Relaxed crystal structures

CaHg2Pt3O6 (P-3m1), relaxed in r2SCAN+rVV10:
{"group": "P-3m1", "cell": {"a": 6.48, "c": 4.81}, "sites": [["Ca", "1a", 0, 0, 0], ["Hg", "2d", "1/3", "2/3", 0.4266], ["Pt", "3e", 0.5, 0, 0], ["O", "6i", 0.1895, 0.8105, 0.7919]]}

Ca2AgO3 (Immm), relaxed in r2SCAN+rVV10:
{"group": "Immm", "cell": {"a": 4.049, "b": 3.216, "c": 12.441}, "sites": [["Ca", "4i", 0, 0, 0.3486], ["Ag", "2a", 0, 0, 0], ["O", "4i", 0, 0, 0.1687], ["O", "2b", 0.5, 0, 0]]}

NaCa3Cu2O6 (Cm), relaxed in r2SCAN+rVV10:
{"group": "Cm", "cell": {"a": 12.395, "b": 3.719, "c": 6.504, "beta": 105.16}, "sites": [["Na", "2a", 0.35, 0, 0.175], ["Ca", "2a", 0.3514, 0, 0.6731], ["Ca", "2a", 0.6544, 0, 0.8304], ["Ca", "2a", 0.6536, 0, 0.3224], ["Cu", "2a", -0.0038, 0, 0.0008], ["Cu", "2a", -0.001, 0, 0.4953], ["O", "2a", 0.5029, 0, -0.0053], ["O", "2a", 0.5054, 0, 0.5082], ["O", "2a", 0.1527, 0, 0.0789], ["O", "2a", 0.1574, 0, 0.5752], ["O", "2a", 0.8422, 0, 0.9065], ["O", "2a", 0.844, 0, 0.4329]]}

NaCaCu2O4 (Amm2), relaxed in r2SCAN+rVV10:
{"group": "Amm2", "cell": {"a": 3.7, "b": 3.286, "c": 15.847}, "sites": [["Na", "2a", 0, 0, 0.328], ["Ca", "2b", 0.5, 0, 0.6828], ["Cu", "2a", 0, 0, 0.063], ["Cu", "2b", 0.5, 0, 0.9329], ["O", "2a", 0, 0, 0.1784], ["O", "2b", 0.5, 0, 0.8202], ["O", "2a", 0, 0, 0.9462], ["O", "2b", 0.5, 0, 0.0535]]}

Sr3CaAg2O6 (Cm), relaxed in r2SCAN+rVV10:
{"group": "Cm", "cell": {"a": 13.313, "b": 4.116, "c": 6.772, "beta": 104.71}, "sites": [["Ca", "2a", 0.345, 0, 0.1725], ["Sr", "2a", 0.3461, 0, 0.6734], ["Sr", "2a", 0.6442, 0, 0.8242], ["Sr", "2a", 0.6454, 0, 0.3214], ["Ag", "2a", -0.0039, 0, 0.0058], ["Ag", "2a", -0.0059, 0, 0.4896], ["O", "2a", 0.4915, 0, 0.004], ["O", "2a", 0.4906, 0, 0.4869], ["O", "2a", 0.1642, 0, 0.082], ["O", "2a", 0.1586, 0, 0.5801], ["O", "2a", 0.8316, 0, 0.9249], ["O", "2a", 0.8314, 0, 0.4066]]}

NaCa3Ag2O6 (Cm), relaxed in r2SCAN+rVV10:
{"group": "Cm", "cell": {"a": 12.792, "b": 3.976, "c": 6.465, "beta": 104.52}, "sites": [["Na", "2a", 0.35, 0, 0.175], ["Ca", "2a", 0.3523, 0, 0.6748], ["Ca", "2a", 0.6591, 0, 0.8331], ["Ca", "2a", 0.6598, 0, 0.3264], ["Ag", "2a", -0.0001, 0, 0.0065], ["Ag", "2a", 0.0026, 0, 0.4948], ["O", "2a", 0.5088, 0, -0.0035], ["O", "2a", 0.5111, 0, 0.5145], ["O", "2a", 0.1643, 0, 0.0871], ["O", "2a", 0.1684, 0, 0.581], ["O", "2a", 0.8374, 0, 0.9009], ["O", "2a", 0.8395, 0, 0.4345]]}

NaCa3Cu2O6 (Cm), relaxed in PBEsol:
{"group": "Cm", "cell": {"a": 12.369, "b": 3.721, "c": 6.531, "beta": 105.27}, "sites": [["Na", "2a", 0.35, 0, 0.175], ["Ca", "2a", 0.3516, 0, 0.6735], ["Ca", "2a", 0.6543, 0, 0.8306], ["Ca", "2a", 0.6532, 0, 0.3224], ["Cu", "2a", -0.004, 0, 0.0001], ["Cu", "2a", -0.001, 0, 0.4959], ["O", "2a", 0.5041, 0, -0.0064], ["O", "2a", 0.5068, 0, 0.5112], ["O", "2a", 0.1527, 0, 0.0797], ["O", "2a", 0.1575, 0, 0.5749], ["O", "2a", 0.8416, 0, 0.9043], ["O", "2a", 0.8438, 0, 0.4347]]}
